Relaxed structures: Pm-3n Nb3Te(111) on Fm-3m Au(111)

1 cell of Nb3Te(111) on 7 of Au(111), with [10-1] along [2-31]; the film is strained by +3.5% and +3.5% in the plane and −2.5% along its normal. The learned potential PET-MAD placed the film on the substrate, for up to three pairs of terminations. DFT then relaxed up to 6 Å on each side of the interface, with the rest of the substrate held and the rest of the film rigid, and the same atoms of each slab alone.

The interface (35 Au, 24 Nb and 8 Te atoms), relaxed in r2SCAN+rVV10:
67
Lattice="-1.4537 7.5535 0 -5.8147 -5.0357 0 0 0 35.84" pbc="T T F"
Au -5.813 -3.36 6.622
Au -4.359 -0.842 6.622
Au -1.452 -0.842 6.622
Au -5.813 1.676 6.622
Au -2.906 1.676 6.622
Au -4.359 4.194 6.622
Au -1.452 4.194 6.622
Au -4.361 -2.522 9.05
Au -5.814 -0.004 9.05
Au -2.907 -0.004 9.05
Au -4.361 2.514 9.05
Au -1.454 2.514 9.05
Au -2.907 5.032 9.05
Au -1.453 7.55 9.05
Au -5.815 -1.679 11.421
Au -2.907 -1.679 11.421
Au -4.361 0.839 11.421
Au -1.454 0.839 11.421
Au -5.815 3.357 11.421
Au -2.907 3.357 11.421
Au -1.454 5.875 11.421
Au -5.809 -3.292 13.792
Au -4.309 -0.868 13.788
Au -1.442 -0.822 13.76
Au -5.802 1.668 13.765
Au -2.908 1.688 13.834
Au -4.42 4.179 13.797
Au -1.47 4.202 13.764
Au -5.763 -4.944 16.073
Au -5.748 -0.103 16.075
Au -3.014 5.043 16.075
Au -2.868 -0.08 16.219
Au -4.461 2.544 16.227
Au -1.399 2.594 16.22
Au -4.368 -2.518 17.509
Nb -4.426 0.67 18.367
Nb -1.268 0.868 18.367
Nb -3.019 3.511 18.372
Te -1.448 5.879 19.006
Nb -6.255 -1.944 19.594
Nb -2.921 -1.162 19.588
Nb -5.358 3.109 19.584
Te -2.905 1.681 20.563
Nb -5.403 0.151 21.134
Nb -0.334 0.279 21.135
Nb -2.975 4.612 21.134
Te -4.357 -2.517 21.829
Nb -2.524 -0.239 22.643
Nb -4.761 2.314 22.641
Nb -1.431 2.97 22.642
Te -1.448 5.878 23.352
Nb -5.848 -3.811 24.074
Nb -4.734 -0.576 24.074
Nb -3.942 4.396 24.072
Te -2.902 1.682 24.842
Nb -1.822 -1.056 25.615
Nb -5.813 2.114 25.616
Nb -1.072 3.983 25.617
Te -4.355 -2.516 26.075
Nb -4.346 0.26 27.031
Nb -0.949 1.139 27.027
Nb -3.416 3.639 27.03
Te -1.45 5.877 27.925
Nb -5.963 -1.838 28.302
Nb -2.97 -1.462 28.304
Nb -5.6 3.311 28.304
Te -2.891 1.677 29.182

The strained slab of Pm-3n Nb3Te(111) alone (24 Nb and 8 Te atoms), relaxed in r2SCAN+rVV10:
32
Lattice="-1.4537 7.5535 0 -5.8147 -5.0357 0 0 0 24" pbc="T T F"
Nb -4.33 0.757 6.605
Nb -1.391 0.92 6.603
Nb -2.996 3.384 6.606
Te -1.456 5.882 6.98
Nb -6.262 -2.01 7.852
Nb -2.979 -1.118 7.851
Nb -5.298 3.14 7.852
Te -2.907 1.683 8.846
Nb -5.435 0.187 9.26
Nb -0.347 0.243 9.261
Nb -2.943 4.623 9.259
Te -4.363 -2.513 10.056
Nb -2.513 -0.262 10.846
Nb -4.791 2.315 10.844
Nb -1.423 2.996 10.845
Te -1.452 5.879 11.547
Nb -5.853 -3.81 12.269
Nb -4.738 -0.575 12.269
Nb -3.946 4.397 12.267
Te -2.906 1.684 13.037
Nb -1.827 -1.055 13.81
Nb -5.817 2.115 13.811
Nb -1.076 3.984 13.812
Te -4.359 -2.514 14.27
Nb -4.35 0.261 15.227
Nb -0.953 1.14 15.222
Nb -3.42 3.64 15.226
Te -1.454 5.878 16.12
Nb -5.968 -1.837 16.497
Nb -2.974 -1.46 16.499
Nb -5.604 3.312 16.499
Te -2.895 1.678 17.377

The interface (35 Au, 24 Nb and 8 Te atoms), relaxed in r2SCAN+rVV10:
67
Lattice="-1.4537 7.5535 0 -5.8147 -5.0357 0 0 0 35.84" pbc="T T F"
Au -5.813 -3.36 6.83
Au -4.359 -0.842 6.83
Au -1.452 -0.842 6.83
Au -5.813 1.676 6.83
Au -2.906 1.676 6.83
Au -4.359 4.194 6.83
Au -1.452 4.194 6.83
Au -4.361 -2.522 9.258
Au -5.814 -0.004 9.258
Au -2.907 -0.004 9.258
Au -4.361 2.514 9.258
Au -1.454 2.514 9.258
Au -2.907 5.032 9.258
Au -1.453 7.55 9.258
Au -5.815 -1.679 11.629
Au -2.907 -1.679 11.629
Au -4.361 0.839 11.629
Au -1.454 0.839 11.629
Au -5.815 3.357 11.629
Au -2.907 3.357 11.629
Au -1.454 5.875 11.629
Au -1.509 4.169 13.935
Au -5.822 -3.386 13.962
Au -4.341 -0.851 14.011
Au -2.894 1.592 14.016
Au -5.782 1.669 13.955
Au -4.351 4.213 13.999
Au -1.488 -0.875 14.111
Au -5.989 -0.149 16.213
Au -7.12 2.459 16.326
Au -4.304 2.572 16.311
Au -4.411 -2.494 16.371
Au -1.467 2.444 16.36
Au -3.009 5.001 16.632
Au -2.31 0.076 17.445
Te -4.731 0.771 18.429
Nb -3.348 -2.325 18.901
Nb -2.493 3.198 18.88
Nb -1.83 6.223 18.925
Te -5.926 -3.466 19.674
Nb -2.73 -0.05 20.342
Nb -6.107 -0.564 20.432
Nb -4.779 2.71 20.38
Te -3.066 4.906 21.208
Nb -7.048 2.136 21.833
Nb -2.02 2.132 21.824
Nb -4.514 -2.211 21.863
Te -4.516 0.699 22.561
Nb -1.972 -0.754 23.341
Nb -4.534 3.618 23.344
Nb -1.223 4.234 23.341
Te -5.973 -3.511 24.07
Nb -4.15 -1.264 24.783
Nb -6.392 1.34 24.785
Nb -3.014 1.983 24.786
Te -3.066 4.882 25.546
Nb -6.335 -1.615 26.348
Nb -1.617 0.262 26.35
Nb -5.603 3.408 26.352
Te -4.518 0.685 26.754
Nb -3.442 -1.866 27.73
Nb -2.84 2.896 27.73
Nb -1.454 6.067 27.736
Te -5.979 -3.506 28.679
Nb -5.676 -0.574 28.992
Nb -2.852 0.318 28.99
Nb -5.045 2.322 28.981

The strained slab of Pm-3n Nb3Te(111) alone (24 Nb and 8 Te atoms), relaxed in r2SCAN+rVV10:
32
Lattice="-1.4537 7.5535 0 -5.8147 -5.0357 0 0 0 24" pbc="T T F"
Te -4.548 0.642 6.602
Nb -3.321 -2.308 7.496
Nb -2.623 3.167 7.498
Nb -1.886 6.092 7.502
Te -6.001 -3.554 7.887
Nb -6.125 -0.589 8.748
Nb -2.7 -0.122 8.748
Nb -4.823 2.61 8.755
Te -3.094 4.831 9.713
Nb -4.534 -2.284 10.177
Nb -7.083 2.082 10.176
Nb -2.033 2.104 10.174
Te -4.548 0.635 10.937
Nb -2.005 -0.78 11.744
Nb -4.598 3.546 11.748
Nb -1.229 4.172 11.745
Te -6.004 -3.562 12.455
Nb -4.182 -1.315 13.168
Nb -6.424 1.29 13.17
Nb -3.045 1.932 13.171
Te -3.098 4.831 13.931
Nb -6.367 -1.665 14.733
Nb -1.649 0.212 14.735
Nb -5.634 3.357 14.737
Te -4.549 0.634 15.139
Nb -3.474 -1.917 16.115
Nb -2.872 2.845 16.115
Nb -1.486 6.016 16.121
Te -6.011 -3.556 17.064
Nb -5.707 -0.625 17.377
Nb -2.883 0.267 17.375
Nb -5.077 2.271 17.366
